Relaxed structures from a DFT study of the aqueous equilibrium [Co(H2O)6]²⁺ + CH5N ⇌ [Co(CH5N)(H2O)5]²⁺ + H2O; ligand, in any protonation state: methylamine

They can include metastable forms and fragments. Learned potentials proposed many of the starting structures.

A dissolved species (1 C, 1 Co, 15 H, 1 N and 5 O atoms, charge +2, quartet), relaxed in B3LYP-D4 in a continuum of water:
23
pbc="F F F"
Co -0.174 0.352 0.34
C 0.619 -1.638 -1.899
N 0.011 -0.314 -1.662
H 0.001 -2.414 -1.428
H 0.711 -1.862 -2.974
H 1.619 -1.668 -1.445
H 0.551 0.399 -2.161
H -0.919 -0.286 -2.088
O -2.25 -0.12 0.53
O 0.364 -1.501 1.241
O 1.871 0.995 0.364
O -0.832 2.233 -0.476
O -0.327 1.186 2.311
H -2.755 -0.142 -0.299
H -2.454 -0.955 0.981
H 1.253 -1.835 1.043
H 0.281 -1.534 2.208
H 2.449 0.525 0.988
H 2.356 1.009 -0.477
H -1.221 2.844 0.171
H -0.155 2.75 -0.941
H -1.225 1.204 2.68
H 0.225 0.771 2.994

A dissolved species (1 C, 1 Co, 13 H, 1 N and 4 O atoms, charge +2, quartet), relaxed in B3LYP-D4 in a continuum of water:
20
pbc="F F F"
Co 0.139 -0.07 -0.541
C -0.1 -0.139 2.491
N -0.757 0.37 1.267
H 0.915 0.273 2.558
H -0.031 -1.234 2.439
H -0.662 0.143 3.395
H -0.846 1.39 1.328
H -1.721 0.024 1.225
O 1.968 -0.807 0.125
O -1.784 0.538 -1.43
O 0.924 1.429 -1.698
O -0.287 -1.835 -1.491
H -2.078 1.434 -1.199
H 2.456 -0.257 0.76
H 0.125 -2.646 -1.148
H 0.355 2.165 -1.98
H 1.78 1.815 -1.448
H 2.611 -1.051 -0.562
H -1.211 -2.058 -1.691
H -1.796 0.515 -2.401

A dissolved species (1 C, 1 Co, 15 H, 1 N and 5 O atoms, charge +2, quartet), relaxed in B3LYP-D4 in a continuum of water:
23
pbc="F F F"
Co -0.025 -0.188 0.477
C 0.105 1.087 -2.346
N 0.156 -0.206 -1.634
H -0.845 1.591 -2.121
H 0.928 1.727 -1.999
H 0.191 0.959 -3.436
H 1.035 -0.679 -1.858
H -0.577 -0.821 -2
O 0.026 1.913 0.84
O 0.017 -2.34 0.488
O -0.248 -0.293 2.614
O 2.115 -0.106 0.612
O -2.156 -0.261 0.44
H -0.838 2.33 0.986
H 0.475 2.468 0.182
H 0.468 -2.785 -0.248
H -0.855 -2.763 0.549
H 0.406 0.211 3.125
H -0.23 -1.19 2.984
H 2.59 -0.899 0.314
H 2.468 0.089 1.496
H -2.59 -0.254 -0.429
H -2.617 0.411 0.967

A dissolved species with 12 outer waters (1 C, 1 Co, 39 H, 1 N and 17 O atoms, charge +2, quartet), relaxed in B3LYP-D4 in a continuum of water:
59
pbc="F F F"
Co -0.09 -0.199 0.331
C -0.315 1.194 -2.457
N 0.423 0.161 -1.707
H -1.378 0.924 -2.512
H -0.228 2.158 -1.939
H 0.072 1.308 -3.482
H 1.416 0.402 -1.711
H 0.356 -0.722 -2.216
O 0.202 1.876 0.826
O -0.448 -2.31 -0.071
O -0.626 -0.515 2.429
O 1.882 -0.724 0.846
O -2.217 0.177 -0.065
H -0.575 2.407 0.527
H 1.01 2.243 0.385
H 0.225 -2.696 -0.686
H -1.296 -2.391 -0.565
H -0.095 0.078 3.009
H -0.423 -1.453 2.675
H 2.451 -1.061 0.112
H 2.422 -0.047 1.329
H -2.315 1.146 -0.229
H -2.743 0.024 0.756
O 0.821 1.583 3.457
H 0.517 1.925 2.582
H 0.5 2.21 4.122
O -3.272 0.033 2.454
H -3.845 -0.632 2.864
H -2.34 -0.229 2.658
O -2.198 2.905 0.089
H -2.759 2.993 0.904
H -2.436 3.635 -0.501
O 2.579 2.631 -0.206
H 2.939 2.06 -0.932
H 2.805 3.543 -0.44
O 3.284 1.241 2.124
H 3.145 1.865 1.378
H 2.569 1.456 2.758
O -3.66 2.762 2.362
H -3.555 1.792 2.509
H -3.256 3.182 3.137
O -2.617 -1.94 -1.723
H -2.666 -1.076 -1.249
H -3.512 -2.31 -1.721
O 3.3 -1.652 -1.304
H 2.612 -2.263 -1.669
H 4.088 -2.195 -1.152
O -0.676 -2.232 -3.675
H -1.45 -2.148 -3.071
H -0.993 -2.743 -4.435
O 3.642 0.963 -2.074
H 3.558 -0.002 -1.883
H 3.417 1.064 -3.011
O 1.221 -3.239 -2.031
H 1.354 -4.194 -2.127
H 0.578 -2.973 -2.74
O -0.172 -3.182 2.535
H -0.324 -3.087 1.567
H -0.906 -3.724 2.86
